Relaxed surfaces of W6Ti4O25 (Cmcm)

Miller indices refer to the conventional cell with roughly a = 6.9 Å, b = 12.3 Å, c = 28.1 Å. A slab's termination, or an adsorbate's site, needn't be the most stable one. Unless it was free, the lattice is the bulk crystal's, which may come from another functional.

A (110) slab (100 O, 16 Ti and 24 W atoms), relaxed in r2SCAN+U:
140
Lattice="7.1021 0 0 0 27.9573 0 0 0 28.0308" pbc="T T F"
O 3.135 4.157 6.237
O 3.159 9.826 6.235
O 3.138 15.427 6.31
O 3.081 20.947 6.3
O 3.126 26.482 6.301
W 3.043 4.125 7.937
W 3.035 9.871 7.932
W 3.048 15.401 8.009
W 2.987 20.97 7.999
W 3.049 26.546 8
O 2.096 11.323 8.429
O 2.172 0.082 8.5
O 2.118 2.675 8.463
O 2.274 5.647 8.521
O 2.26 8.351 8.513
O 2.176 13.916 8.536
O 2.101 22.46 8.522
O 4.721 4.039 8.617
O 4.699 9.963 8.643
O 2.211 16.883 8.58
O 2.104 19.496 8.562
O 2.224 25.074 8.608
O 4.724 15.378 8.709
O 4.661 20.976 8.679
O 4.731 26.589 8.685
W 0.915 6.995 9.27
Ti 1.023 1.361 9.476
Ti 1.019 12.617 9.481
Ti 1.004 18.172 9.52
Ti 1.003 23.763 9.505
O 6.856 5.557 9.563
O 6.84 8.42 9.558
O 6.889 25.128 9.628
O 6.926 0.009 9.681
O 6.915 2.715 9.68
O 6.919 11.256 9.694
O 6.908 13.958 9.676
O 6.905 16.794 9.662
O 6.897 19.497 9.835
O 6.909 22.424 9.831
Ti 5.884 4.117 10.133
Ti 5.879 9.862 10.146
Ti 5.924 15.384 10.183
Ti 5.924 26.546 10.166
W 5.844 20.968 10.341
O 2.032 6.995 10.919
O 4.566 5.546 11.005
O 4.565 8.438 11.018
O 1.973 1.372 11.105
O 4.516 2.822 11.115
O 4.527 11.163 11.149
O 1.973 12.594 11.108
O 4.529 25.19 11.127
O 4.538 27.912 11.143
O 4.526 14.03 11.152
O 4.547 16.752 11.173
O 1.956 18.12 11.18
O 4.455 19.631 11.165
O 4.462 22.309 11.166
O 1.949 23.804 11.169
W 3.722 6.988 11.557
W 3.698 1.385 11.708
W 3.693 12.597 11.724
W 3.671 23.79 11.74
W 3.675 18.154 11.761
O 6.766 4.169 12
O 6.774 9.795 12.004
O 6.783 15.36 12.042
O 6.771 26.534 12.029
O 6.802 20.955 12.185
O 3.649 6.982 13.334
O 3.681 1.408 13.476
O 3.668 12.591 13.492
O 3.683 18.173 13.527
O 3.686 23.806 13.504
W 6.782 4.175 13.766
W 6.776 9.81 13.77
W 6.757 15.364 13.81
W 6.757 26.574 13.798
W 6.73 20.974 13.962
O 5.93 0.061 14.35
O 1.401 4.138 14.34
O 6.006 5.662 14.347
O 5.908 2.784 14.373
O 5.98 8.341 14.363
O 1.391 9.832 14.353
O 5.915 11.221 14.354
O 5.909 13.944 14.391
O 1.376 15.354 14.425
O 5.939 16.812 14.375
O 5.928 25.153 14.407
O 1.38 26.582 14.402
O 5.884 19.537 14.527
O 5.889 22.429 14.489
O 1.318 20.983 14.599
W 4.607 6.982 15.179
Ti 4.532 1.401 15.336
Ti 4.527 12.565 15.351
Ti 4.578 18.09 15.387
Ti 4.564 23.835 15.374
O 3.561 5.508 15.681
O 3.535 8.435 15.693
O 3.545 16.687 15.818
O 3.525 25.227 15.843
O 3.545 27.929 15.821
O 3.549 2.806 15.877
O 3.562 11.141 15.864
O 3.53 13.981 15.87
O 3.6 22.388 15.922
Ti 2.349 4.183 16.002
Ti 2.345 9.777 16.011
O 3.608 19.524 15.993
Ti 2.328 26.591 16.033
Ti 2.332 15.334 16.051
W 2.435 20.956 16.248
O 5.734 1.369 16.81
O 5.785 6.981 16.844
O 5.727 12.573 16.824
O 1.128 2.9 16.933
O 1.153 11.094 16.942
O 5.754 17.979 16.888
O 5.73 23.902 16.891
O 1.253 5.514 16.959
O 1.231 8.478 16.981
O 1.158 14.06 17.005
O 1.078 19.612 17.004
O 1.089 22.316 17
O 1.215 25.293 17.047
O 1.197 27.89 17.006
O 1.274 16.647 17.099
W 0.306 1.414 17.514
W 0.36 6.984 17.517
W 0.302 12.561 17.522
W 0.319 18.089 17.595
W 0.304 23.834 17.575
O 0.21 1.457 19.213
O 0.273 6.971 19.216
O 0.214 12.523 19.222
O 0.202 18.139 19.292
O 0.208 23.808 19.275

A (110) slab with H2O added as an adsorbate (2 H, 101 O, 16 Ti and 24 W atoms), relaxed in r2SCAN+U with the first 40 atoms held:
143
Lattice="7.1021 0 0 0 27.9573 0 0 0 28.0308" pbc="T T F"
O 3.135 4.157 6.237
O 3.159 9.826 6.235
O 3.138 15.427 6.31
O 3.081 20.947 6.3
O 3.126 26.482 6.301
W 3.043 4.125 7.937
W 3.035 9.871 7.932
W 3.048 15.401 8.009
W 2.987 20.97 7.999
W 3.049 26.546 8
O 2.096 11.323 8.429
O 2.172 0.082 8.5
O 2.118 2.675 8.463
O 2.274 5.647 8.521
O 2.26 8.351 8.513
O 2.176 13.916 8.536
O 2.101 22.46 8.522
O 4.721 4.039 8.617
O 4.699 9.963 8.643
O 2.211 16.883 8.58
O 2.104 19.496 8.562
O 2.224 25.074 8.608
O 4.724 15.378 8.709
O 4.661 20.976 8.679
O 4.731 26.589 8.685
W 0.915 6.995 9.27
Ti 1.023 1.361 9.476
Ti 1.019 12.617 9.481
Ti 1.004 18.172 9.52
Ti 1.003 23.763 9.505
O 6.856 5.557 9.563
O 6.84 8.42 9.558
O 6.889 25.128 9.628
O 6.926 0.009 9.681
O 6.915 2.715 9.68
O 6.919 11.256 9.694
O 6.908 13.958 9.676
O 6.905 16.794 9.662
O 6.897 19.497 9.835
O 6.909 22.424 9.831
Ti 5.884 4.117 10.13
Ti 5.878 9.863 10.142
Ti 5.921 15.388 10.182
Ti 5.921 26.543 10.163
W 5.847 20.968 10.353
O 2.035 6.99 10.92
O 4.574 5.547 11.007
O 4.566 8.438 11.016
O 1.974 1.372 11.106
O 4.513 2.827 11.098
O 4.524 11.16 11.129
O 1.973 12.593 11.11
O 4.521 16.753 11.103
O 4.503 25.193 11.067
O 4.53 14.026 11.167
O 1.946 18.129 11.18
O 4.462 19.633 11.2
O 4.472 22.314 11.197
O 1.942 23.796 11.17
O 4.543 27.918 11.156
W 3.726 6.989 11.557
W 3.7 1.395 11.706
W 3.695 12.589 11.722
W 3.669 18.141 11.744
W 3.667 23.805 11.727
O 6.776 4.156 12.001
O 6.78 9.805 12.004
O 6.729 26.47 12.047
O 6.739 15.428 12.06
O 6.811 20.96 12.197
O 3.662 6.986 13.333
O 3.69 1.453 13.474
O 3.679 12.544 13.49
O 3.676 18.057 13.507
O 3.684 23.906 13.489
W 6.806 4.179 13.765
W 6.803 9.818 13.769
W 6.744 15.386 13.829
W 6.745 26.565 13.814
W 6.685 20.976 13.975
O 5.934 0.076 14.321
O 1.43 4.148 14.333
O 6.038 5.675 14.331
O 1.425 9.819 14.34
O 5.927 2.799 14.392
O 5.997 8.354 14.361
O 5.956 11.232 14.364
O 5.894 13.956 14.376
O 1.376 15.317 14.407
O 1.381 26.614 14.38
O 5.952 16.817 14.47
O 5.791 19.553 14.513
O 5.843 22.44 14.489
O 5.92 25.175 14.503
O 1.23 20.946 14.685
W 4.634 6.986 15.169
Ti 4.546 1.407 15.328
Ti 4.539 12.567 15.345
Ti 4.491 18.117 15.382
Ti 4.489 23.819 15.369
O 3.602 5.494 15.659
O 3.543 8.416 15.692
O 3.488 13.947 15.819
O 3.459 22.416 15.816
O 3.54 27.931 15.756
O 3.572 2.801 15.919
O 3.623 11.115 15.895
O 3.549 16.657 15.917
O 3.428 19.477 15.874
O 3.494 25.228 15.944
Ti 2.377 4.19 15.998
Ti 2.373 9.783 16.005
Ti 2.315 15.329 16.042
Ti 2.314 26.608 16.019
W 2.365 20.971 16.382
O 5.764 1.312 16.796
O 5.836 6.984 16.821
O 5.756 12.651 16.813
O 1.118 2.897 16.891
O 1.159 11.142 16.859
O 1.1 16.695 16.895
O 5.642 18.192 16.949
O 1.029 25.305 16.882
O 1.311 5.529 16.972
O 1.267 8.509 17.018
O 5.613 23.73 16.957
O 1.216 14.107 17.128
O 1.269 27.888 17.088
O 1.066 19.647 17.237
O 1.084 22.346 17.174
W 0.327 1.414 17.515
W 0.4 6.997 17.519
W 0.325 12.582 17.522
W 0.227 18.091 17.602
W 0.21 23.871 17.579
O 3.615 21.014 18.187
H 4.207 21.78 18.195
H 4.17 20.228 18.278
O 0.204 1.523 19.208
O 0.282 6.97 19.216
O 0.213 12.428 19.213
O 0.128 17.916 19.298
O 0.136 24.017 19.277

A (110) slab with H2O added as an adsorbate (2 H, 101 O, 16 Ti and 24 W atoms, net moment 2 μB), relaxed in r2SCAN+U with the first 40 atoms held:
143
Lattice="7.1021 0 0 0 27.9573 0 0 0 28.0308" pbc="T T F"
O 3.135 4.157 6.237
O 3.159 9.826 6.235
O 3.138 15.427 6.31
O 3.081 20.947 6.3
O 3.126 26.482 6.301
W 3.043 4.125 7.937
W 3.035 9.871 7.932
W 3.048 15.401 8.009
W 2.987 20.97 7.999
W 3.049 26.546 8
O 2.096 11.323 8.429
O 2.172 0.082 8.5
O 2.118 2.675 8.463
O 2.274 5.647 8.521
O 2.26 8.351 8.513
O 2.176 13.916 8.536
O 2.101 22.46 8.522
O 4.721 4.039 8.617
O 4.699 9.963 8.643
O 2.211 16.883 8.58
O 2.104 19.496 8.562
O 2.224 25.074 8.608
O 4.724 15.378 8.709
O 4.661 20.976 8.679
O 4.731 26.589 8.685
W 0.915 6.995 9.27
Ti 1.023 1.361 9.476
Ti 1.019 12.617 9.481
Ti 1.004 18.172 9.52
Ti 1.003 23.763 9.505
O 6.856 5.557 9.563
O 6.84 8.42 9.558
O 6.889 25.128 9.628
O 6.926 0.009 9.681
O 6.915 2.715 9.68
O 6.919 11.256 9.694
O 6.908 13.958 9.676
O 6.905 16.794 9.662
O 6.897 19.497 9.835
O 6.909 22.424 9.831
Ti 5.885 4.121 10.132
Ti 5.877 9.866 10.146
Ti 5.922 15.387 10.181
Ti 5.924 26.548 10.161
W 5.851 20.964 10.35
O 2.033 6.969 10.919
O 4.574 5.538 11.023
O 4.558 8.43 11.004
O 1.974 1.368 11.107
O 4.517 2.815 11.113
O 4.522 11.157 11.143
O 1.969 12.59 11.108
O 4.527 16.753 11.113
O 4.536 27.906 11.145
O 4.525 14.024 11.156
O 1.938 18.123 11.178
O 4.447 19.64 11.154
O 4.462 22.315 11.151
O 1.964 23.807 11.174
O 4.547 25.182 11.192
W 3.722 6.985 11.559
W 3.699 1.383 11.71
W 3.69 12.592 11.723
W 3.668 18.151 11.724
W 3.676 23.774 11.765
O 6.774 4.167 12.001
O 6.763 9.799 12.004
O 6.745 15.405 12.049
O 6.796 26.578 12.016
O 6.807 20.943 12.199
O 3.645 7.002 13.335
O 3.689 1.411 13.479
O 3.657 12.574 13.49
O 3.683 18.118 13.483
O 3.694 23.709 13.543
W 6.779 4.24 13.764
W 6.778 9.871 13.77
W 6.713 15.427 13.817
W 6.785 26.661 13.777
W 6.741 21.011 13.989
O 6.023 0.19 14.302
O 1.396 4.169 14.347
O 6.059 5.776 14.283
O 1.397 9.833 14.34
O 5.982 11.332 14.314
O 5.846 2.905 14.416
O 5.917 8.455 14.408
O 5.8 14.053 14.404
O 1.327 15.329 14.425
O 5.957 16.911 14.381
O 5.885 25.283 14.409
O 1.41 26.607 14.365
O 5.996 22.546 14.486
O 5.762 19.656 14.576
O 1.282 20.896 14.67
W 4.612 7.022 15.175
Ti 4.541 1.453 15.336
Ti 4.638 23.922 15.325
Ti 4.508 12.606 15.352
Ti 4.511 18.136 15.35
O 3.661 5.451 15.637
O 3.454 8.375 15.729
O 3.657 11.078 15.848
O 3.549 16.643 15.806
O 3.326 19.47 15.843
O 3.472 25.173 15.776
O 3.677 27.87 15.807
O 3.462 2.753 15.897
O 3.414 13.918 15.873
Ti 2.362 4.242 15.994
Ti 2.353 9.822 16.004
Ti 2.36 26.652 15.999
Ti 2.29 15.375 16.052
O 3.845 22.329 16.185
W 2.364 20.883 16.518
O 1.245 0.107 16.81
O 5.742 1.463 16.811
O 5.816 7.024 16.823
O 1.188 11.249 16.799
O 5.732 12.675 16.808
O 1.133 22.532 16.804
O 1.339 5.668 16.876
O 1.164 16.787 16.916
O 5.604 18.123 16.879
O 5.755 24.065 16.869
O 1.096 3.066 17.009
H 4.371 22.252 16.999
O 1.201 8.629 17.075
O 1.268 25.476 17.126
O 1.143 14.196 17.163
O 0.919 19.714 17.273
W 0.331 1.509 17.475
W 0.384 7.071 17.51
W 0.306 12.635 17.515
W 0.356 23.964 17.531
W 0.174 18.112 17.623
O 3.044 21.174 18.279
H 2.577 20.791 19.031
O 0.28 1.397 19.172
O 0.285 6.954 19.204
O 0.205 12.425 19.201
O 0.302 23.768 19.22
O 0.027 17.928 19.311

A (110) slab with H2O added as an adsorbate (2 H, 101 O, 16 Ti and 24 W atoms), relaxed in r2SCAN+U with the first 40 atoms held:
143
Lattice="7.1021 0 0 0 27.9573 0 0 0 28.0308" pbc="T T F"
O 3.135 4.157 6.237
O 3.159 9.826 6.235
O 3.138 15.427 6.31
O 3.081 20.947 6.3
O 3.126 26.482 6.301
W 3.043 4.125 7.937
W 3.035 9.871 7.932
W 3.048 15.401 8.009
W 2.987 20.97 7.999
W 3.049 26.546 8
O 2.096 11.323 8.429
O 2.172 0.082 8.5
O 2.118 2.675 8.463
O 2.274 5.647 8.521
O 2.26 8.351 8.513
O 2.176 13.916 8.536
O 2.101 22.46 8.522
O 4.721 4.039 8.617
O 4.699 9.963 8.643
O 2.211 16.883 8.58
O 2.104 19.496 8.562
O 2.224 25.074 8.608
O 4.724 15.378 8.709
O 4.661 20.976 8.679
O 4.731 26.589 8.685
W 0.915 6.995 9.27
Ti 1.023 1.361 9.476
Ti 1.019 12.617 9.481
Ti 1.004 18.172 9.52
Ti 1.003 23.763 9.505
O 6.856 5.557 9.563
O 6.84 8.42 9.558
O 6.889 25.128 9.628
O 6.926 0.009 9.681
O 6.915 2.715 9.68
O 6.919 11.256 9.694
O 6.908 13.958 9.676
O 6.905 16.794 9.662
O 6.897 19.497 9.835
O 6.909 22.424 9.831
Ti 5.885 4.123 10.131
Ti 5.877 9.867 10.146
Ti 5.921 15.384 10.186
Ti 5.925 26.55 10.159
W 5.849 20.962 10.35
O 2.033 6.963 10.919
O 4.578 5.537 11.024
O 4.556 8.429 11.003
O 1.974 1.366 11.107
O 4.517 2.816 11.111
O 4.524 11.156 11.136
O 1.967 12.586 11.106
O 4.523 16.761 11.118
O 4.539 27.906 11.148
O 4.519 14.026 11.154
O 1.938 18.129 11.179
O 4.445 19.646 11.157
O 4.465 22.321 11.152
O 1.965 23.808 11.175
O 4.546 25.185 11.19
W 3.722 6.983 11.559
W 3.7 1.384 11.709
W 3.69 12.589 11.72
W 3.666 18.158 11.732
W 3.676 23.778 11.764
O 6.78 4.165 11.999
O 6.768 9.793 11.998
O 6.728 15.408 12.047
O 6.802 26.58 12.01
O 6.791 20.937 12.216
O 3.647 7.001 13.335
O 3.689 1.42 13.479
O 3.657 12.561 13.485
O 3.687 18.137 13.492
O 3.693 23.72 13.545
W 6.784 4.24 13.761
W 6.785 9.865 13.765
W 6.702 15.42 13.819
W 6.794 26.665 13.771
W 6.741 21.014 14.001
O 6.024 0.186 14.298
O 1.4 4.172 14.346
O 6.065 5.773 14.282
O 1.404 9.824 14.334
O 5.994 11.328 14.306
O 5.853 2.902 14.415
O 5.919 8.451 14.403
O 5.779 14.048 14.403
O 1.321 15.289 14.407
O 5.971 16.907 14.395
O 5.906 25.276 14.404
O 1.421 26.624 14.355
O 5.987 22.544 14.477
O 5.782 19.663 14.617
O 1.304 20.96 14.669
W 4.617 7.024 15.174
Ti 4.549 1.477 15.333
Ti 4.639 23.944 15.311
Ti 4.516 12.6 15.351
Ti 4.47 18.152 15.382
O 3.666 5.448 15.628
O 3.453 8.362 15.736
O 3.669 11.054 15.836
O 3.535 16.596 15.782
O 3.486 25.203 15.771
O 3.679 27.888 15.801
O 3.468 2.76 15.905
O 3.401 13.875 15.875
O 3.345 19.424 15.905
Ti 2.362 4.254 15.996
Ti 2.359 9.821 16
Ti 2.285 15.351 16.031
Ti 2.37 26.677 15.988
O 3.844 22.373 16.173
W 2.333 20.923 16.521
O 1.246 0.108 16.816
O 5.746 1.468 16.811
O 5.82 7.02 16.821
O 1.197 11.233 16.799
O 5.74 12.664 16.805
O 1.343 5.664 16.881
O 1.123 16.739 16.863
O 5.562 18.053 16.939
O 1.12 22.534 16.861
O 5.753 24.082 16.866
O 1.101 3.064 17.011
H 4.265 22.352 17.048
O 1.206 8.62 17.08
O 1.269 25.48 17.116
O 1.155 14.172 17.181
O 0.892 19.656 17.182
W 0.332 1.512 17.48
W 0.386 7.069 17.515
W 0.311 12.617 17.521
W 0.341 23.992 17.547
W 0.159 18.068 17.586
O 3.13 21.1 18.249
H 2.727 20.65 18.999
O 0.278 1.402 19.177
O 0.282 6.951 19.209
O 0.203 12.4 19.206
O 0.268 23.841 19.24
O 0.13 17.893 19.283

A (110) slab with H2O added as an adsorbate (2 H, 101 O, 16 Ti and 24 W atoms), relaxed in r2SCAN+U with the first 40 atoms held:
143
Lattice="7.1021 0 0 0 27.9573 0 0 0 28.0308" pbc="T T F"
O 3.135 4.157 6.237
O 3.159 9.826 6.235
O 3.138 15.427 6.31
O 3.081 20.947 6.3
O 3.126 26.482 6.301
W 3.043 4.125 7.937
W 3.035 9.871 7.932
W 3.048 15.401 8.009
W 2.987 20.97 7.999
W 3.049 26.546 8
O 2.096 11.323 8.429
O 2.172 0.082 8.5
O 2.118 2.675 8.463
O 2.274 5.647 8.521
O 2.26 8.351 8.513
O 2.176 13.916 8.536
O 2.101 22.46 8.522
O 4.721 4.039 8.617
O 4.699 9.963 8.643
O 2.211 16.883 8.58
O 2.104 19.496 8.562
O 2.224 25.074 8.608
O 4.724 15.378 8.709
O 4.661 20.976 8.679
O 4.731 26.589 8.685
W 0.915 6.995 9.27
Ti 1.023 1.361 9.476
Ti 1.019 12.617 9.481
Ti 1.004 18.172 9.52
Ti 1.003 23.763 9.505
O 6.856 5.557 9.563
O 6.84 8.42 9.558
O 6.889 25.128 9.628
O 6.926 0.009 9.681
O 6.915 2.715 9.68
O 6.919 11.256 9.694
O 6.908 13.958 9.676
O 6.905 16.794 9.662
O 6.897 19.497 9.835
O 6.909 22.424 9.831
Ti 5.885 4.117 10.131
Ti 5.879 9.863 10.143
Ti 5.923 15.387 10.184
Ti 5.922 26.543 10.163
W 5.847 20.967 10.353
O 2.037 6.988 10.919
O 4.575 5.546 11.009
O 4.567 8.437 11.017
O 1.975 1.37 11.104
O 4.512 2.828 11.099
O 4.524 11.158 11.132
O 1.974 12.593 11.108
O 4.525 16.751 11.12
O 4.498 25.195 11.059
O 4.532 14.024 11.165
O 1.947 18.128 11.178
O 4.461 19.632 11.197
O 4.469 22.315 11.19
O 1.939 23.796 11.171
O 4.547 27.919 11.16
W 3.727 6.988 11.558
W 3.7 1.396 11.708
W 3.695 12.589 11.723
W 3.668 18.143 11.748
W 3.666 23.806 11.722
O 6.776 4.154 12.002
O 6.779 9.806 12.004
O 6.726 26.459 12.047
O 6.751 15.417 12.055
O 6.811 20.966 12.199
O 3.659 6.983 13.335
O 3.684 1.457 13.475
O 3.674 12.549 13.49
O 3.666 18.077 13.511
O 3.695 23.908 13.484
W 6.804 4.18 13.766
W 6.798 9.823 13.769
W 6.741 15.391 13.825
W 6.738 26.568 13.813
W 6.691 20.979 13.978
O 5.925 0.082 14.305
O 1.426 4.145 14.336
O 6.039 5.679 14.329
O 1.419 9.818 14.341
O 5.92 2.803 14.394
O 5.989 8.361 14.364
O 5.954 11.241 14.36
O 5.879 13.969 14.378
O 1.367 15.327 14.421
O 5.95 16.831 14.443
O 1.373 26.624 14.382
O 5.778 19.567 14.509
O 5.869 22.452 14.5
O 5.914 25.183 14.516
O 1.237 20.913 14.686
W 4.632 6.985 15.17
Ti 4.542 1.406 15.327
Ti 4.535 12.569 15.346
Ti 4.495 18.121 15.382
Ti 4.487 23.823 15.364
O 3.601 5.494 15.663
O 3.542 8.417 15.69
O 3.483 13.947 15.826
O 3.46 22.409 15.79
O 3.537 27.923 15.75
O 3.572 2.798 15.921
O 3.616 11.116 15.891
O 3.555 16.654 15.9
O 3.437 19.474 15.908
O 3.479 25.218 15.941
Ti 2.376 4.189 15.999
Ti 2.37 9.782 16.005
Ti 2.317 15.334 16.049
Ti 2.307 26.609 16.021
W 2.368 20.974 16.385
O 5.768 1.3 16.787
O 5.837 6.985 16.818
O 5.749 12.651 16.813
O 1.115 2.898 16.893
O 1.152 11.14 16.857
O 1.142 16.7 16.944
O 5.672 18.166 16.927
O 1.01 25.313 16.876
O 1.308 5.527 16.972
O 1.269 8.506 17.025
O 5.591 23.727 16.973
O 1.206 14.104 17.122
O 1.072 22.356 17.137
O 1.279 27.892 17.101
O 1.073 19.659 17.266
W 0.326 1.415 17.517
W 0.399 6.995 17.521
W 0.319 12.581 17.521
W 0.241 18.096 17.62
W 0.199 23.873 17.57
H 4.225 21.869 18.122
O 3.604 21.129 18.201
H 4.123 20.34 18.406
O 0.191 1.528 19.209
O 0.276 6.965 19.217
O 0.21 12.431 19.213
O 0.104 17.932 19.313
O 0.15 24.004 19.27

A (110) slab with NH3 added as an adsorbate (3 H, 1 N, 100 O, 16 Ti and 24 W atoms), relaxed in r2SCAN+U with the first 40 atoms held:
144
Lattice="7.1021 0 0 0 27.9573 0 0 0 28.0308" pbc="T T F"
O 3.135 4.157 6.237
O 3.159 9.826 6.235
O 3.138 15.427 6.31
O 3.081 20.947 6.3
O 3.126 26.482 6.301
W 3.043 4.125 7.937
W 3.035 9.871 7.932
W 3.048 15.401 8.009
W 2.987 20.97 7.999
W 3.049 26.546 8
O 2.096 11.323 8.429
O 2.172 0.082 8.5
O 2.118 2.675 8.463
O 2.274 5.647 8.521
O 2.26 8.351 8.513
O 2.176 13.916 8.536
O 2.101 22.46 8.522
O 4.721 4.039 8.617
O 4.699 9.963 8.643
O 2.211 16.883 8.58
O 2.104 19.496 8.562
O 2.224 25.074 8.608
O 4.724 15.378 8.709
O 4.661 20.976 8.679
O 4.731 26.589 8.685
W 0.915 6.995 9.27
Ti 1.023 1.361 9.476
Ti 1.019 12.617 9.481
Ti 1.004 18.172 9.52
Ti 1.003 23.763 9.505
O 6.856 5.557 9.563
O 6.84 8.42 9.558
O 6.889 25.128 9.628
O 6.926 0.009 9.681
O 6.915 2.715 9.68
O 6.919 11.256 9.694
O 6.908 13.958 9.676
O 6.905 16.794 9.662
O 6.897 19.497 9.835
O 6.909 22.424 9.831
Ti 5.889 4.119 10.145
Ti 5.877 9.861 10.141
Ti 5.923 15.385 10.183
Ti 5.923 26.548 10.162
W 5.844 20.966 10.34
O 2.027 6.993 10.92
O 4.565 5.55 10.999
O 4.556 8.442 10.993
O 1.969 1.369 11.105
O 4.512 2.823 11.111
O 4.524 11.166 11.147
O 1.971 12.593 11.109
O 4.525 14.032 11.148
O 4.539 16.757 11.15
O 4.533 27.911 11.116
O 1.95 18.123 11.178
O 4.456 19.638 11.178
O 4.464 22.316 11.158
O 1.957 23.804 11.173
O 4.535 25.191 11.162
W 3.721 6.994 11.545
W 3.698 1.382 11.693
W 3.693 12.601 11.722
W 3.67 18.153 11.752
W 3.674 23.785 11.757
O 6.756 4.172 12.027
O 6.755 9.793 12.009
O 6.766 15.383 12.047
O 6.774 26.562 12.026
O 6.803 20.965 12.184
O 3.658 7.007 13.321
O 3.695 1.38 13.461
O 3.667 12.595 13.491
O 3.667 18.13 13.516
O 3.692 23.752 13.527
W 6.771 4.237 13.8
W 6.773 9.886 13.771
W 6.743 15.443 13.815
W 6.759 26.635 13.791
W 6.718 21.017 13.959
O 6.032 0.184 14.319
O 6.072 5.794 14.321
O 1.398 9.856 14.327
O 5.992 11.363 14.299
O 6.011 16.95 14.343
O 1.356 4.13 14.397
O 5.907 8.483 14.432
O 5.81 14.093 14.43
O 1.361 15.349 14.429
O 5.826 25.284 14.414
O 1.382 26.527 14.391
O 5.813 2.908 14.451
O 5.74 19.674 14.531
O 6.006 22.553 14.462
O 1.293 20.864 14.61
W 4.602 7.024 15.163
Ti 4.526 1.424 15.312
Ti 4.522 12.605 15.348
Ti 4.545 18.12 15.378
Ti 4.599 23.86 15.381
O 3.669 5.446 15.614
O 3.412 8.367 15.715
O 3.69 11.066 15.831
O 3.66 16.59 15.815
O 3.666 27.821 15.766
O 3.409 2.689 15.864
O 3.4 13.892 15.887
O 3.429 25.115 15.858
Ti 2.354 9.836 15.985
Ti 2.328 15.381 16.048
O 3.457 19.435 15.959
O 3.782 22.293 15.977
Ti 2.354 26.618 16.004
Ti 2.415 4.241 16.108
W 2.456 21.02 16.227
O 1.236 5.769 16.685
O 1.236 0.126 16.77
O 5.67 1.428 16.847
O 1.238 11.321 16.777
O 5.75 12.678 16.804
O 1.22 22.556 16.829
O 5.722 7.068 16.883
O 1.303 16.873 16.9
O 5.75 18.121 16.868
O 5.793 24.033 16.862
O 0.974 3.077 16.974
O 1.144 8.699 17.055
O 1.019 19.846 17.12
O 1.129 14.271 17.16
O 1.232 25.509 17.215
W 0.285 1.497 17.443
W 0.341 7.118 17.449
W 0.328 12.683 17.499
W 0.323 18.232 17.549
W 0.368 23.961 17.556
N 3.16 4.339 18.189
H 3.735 3.527 18.39
H 3.726 5.165 18.352
H 2.394 4.348 18.855
O 0.372 6.871 19.141
O 0.29 1.414 19.151
O 0.238 12.459 19.185
O 0.23 18.106 19.245
O 0.257 23.746 19.241
